Relaxed crystal structures

MnO (Cmcm), relaxed in r2SCAN+U:
{"group": "Cmcm", "cell": {"a": 3.681, "b": 6.162, "c": 4.477}, "sites": [["Mn", "4c", 0, 0.169, 0.25], ["O", "4c", 0, 0.8312, 0.25]]}

MnO (Pmmn), relaxed in r2SCAN+U:
{"group": "Pmmn", "origin": 2, "cell": {"a": 17.505, "b": 3.436, "c": 4.571}, "sites": [["Mn", "4f", 0.0586, 0.25, 0.8764], ["Mn", "4f", 0.8476, 0.25, 0.6093], ["Mn", "2a", 0.25, 0.25, 0.8951], ["O", "4f", 0.9411, 0.25, 0.867], ["O", "4f", 0.1543, 0.25, 0.6353], ["O", "2b", 0.25, 0.75, 0.1393]]}

MnO (P63/mmc), relaxed in r2SCAN+U:
{"group": "P6_3/mmc", "cell": {"a": 3.14, "c": 20.584}, "sites": [["Mn", "4f", "1/3", "2/3", 0.0618], ["Mn", "4e", 0, 0, 0.1853], ["O", "2a", 0, 0, 0], ["O", "4f", "2/3", "1/3", 0.1237], ["O", "2c", "1/3", "2/3", 0.25]]}

MnO (P63/mmc), relaxed in PBE+U:
{"group": "P6_3/mmc", "cell": {"a": 3.188, "c": 20.914}, "sites": [["Mn", "4f", "1/3", "2/3", 0.0618], ["Mn", "4e", 0, 0, 0.1852], ["O", "2a", 0, 0, 0], ["O", "4f", "2/3", "1/3", 0.1236], ["O", "2c", "1/3", "2/3", 0.25]]}
